Relaxed crystal structures

Lu3Ni3Ga8 (Immm), relaxed in r2SCAN:
{"group": "Immm", "cell": {"a": 4.066, "b": 9.566, "c": 11.724}, "sites": [["Lu", "2a", 0, 0, 0], ["Lu", "4i", 0, 0, 0.3219], ["Ni", "2d", 0.5, 0, 0.5], ["Ni", "4h", 0, 0.2037, 0.5], ["Ga", "8l", 0, 0.2883, 0.1211], ["Ga", "8l", 0, 0.368, 0.3394]]}

Lu3Pt4Al7 (Immm), relaxed in r2SCAN:
{"group": "Immm", "cell": {"a": 4.25, "b": 9.207, "c": 12.723}, "sites": [["Lu", "2a", 0, 0, 0], ["Lu", "4i", 0, 0, 0.3088], ["Al", "2d", 0.5, 0, 0.5], ["Al", "4h", 0, 0.2049, 0.5], ["Pt", "8l", 0, 0.2722, 0.1178], ["Al", "8l", 0, 0.3448, 0.3128]]}

Lu3Pt5Al6 (Immm), relaxed in r2SCAN:
{"group": "Immm", "cell": {"a": 4.209, "b": 9.598, "c": 11.882}, "sites": [["Lu", "2a", 0, 0, 0], ["Lu", "4i", 0, 0, 0.2786], ["Pt", "2d", 0.5, 0, 0.5], ["Al", "4h", 0, 0.1579, 0.5], ["Al", "8l", 0, 0.2878, 0.1529], ["Pt", "8l", 0, 0.3556, 0.3614]]}

Lu3Pt4Al7 (Immm), relaxed in r2SCAN:
{"group": "Immm", "cell": {"a": 4.213, "b": 9.913, "c": 11.905}, "sites": [["Lu", "2a", 0, 0, 0], ["Lu", "4i", 0, 0, 0.2915], ["Al", "2d", 0.5, 0, 0.5], ["Al", "4h", 0, 0.1834, 0.5], ["Al", "8l", 0, 0.2743, 0.1601], ["Pt", "8l", 0, 0.3624, 0.358]]}

Lu3Pt5Be2Al4 (Immm), relaxed in r2SCAN:
{"group": "Immm", "cell": {"a": 4.107, "b": 9.662, "c": 11.397}, "sites": [["Lu", "2a", 0, 0, 0], ["Lu", "4i", 0, 0, 0.2885], ["Pt", "2d", 0.5, 0, 0.5], ["Be", "4h", 0, 0.1585, 0.5], ["Al", "8l", 0, 0.2911, 0.1413], ["Pt", "8l", 0, 0.3532, 0.3628]]}

Lu3Pt5Al6 (I4/mmm), relaxed in r2SCAN:
{"group": "I4/mmm", "cell": {"a": 4.142, "c": 28.778}, "sites": [["Lu", "2a", 0, 0, 0], ["Lu", "4e", 0, 0, 0.3392], ["Pt", "2b", 0, 0, 0.5], ["Pt", "4e", 0, 0, 0.1168], ["Pt", "4d", 0, 0.5, 0.25], ["Al", "8g", 0, 0.5, 0.0699], ["Al", "4e", 0, 0, 0.2009]]}

Lu3Pt5Al6 (R-3m), relaxed in r2SCAN:
{"group": "R-3m", "cell": {"a": 4.291, "c": 49.586}, "sites": [["Lu", "3b", 0, 0, 0.5], ["Lu", "6c", 0, 0, 0.4275], ["Pt", "3a", 0, 0, 0], ["Pt", "6c", 0, 0, 0.267], ["Pt", "6c", 0, 0, 0.1327], ["Al", "6c", 0, 0, 0.3178], ["Al", "6c", 0, 0, 0.0508], ["Al", "6c", 0, 0, 0.2053]]}
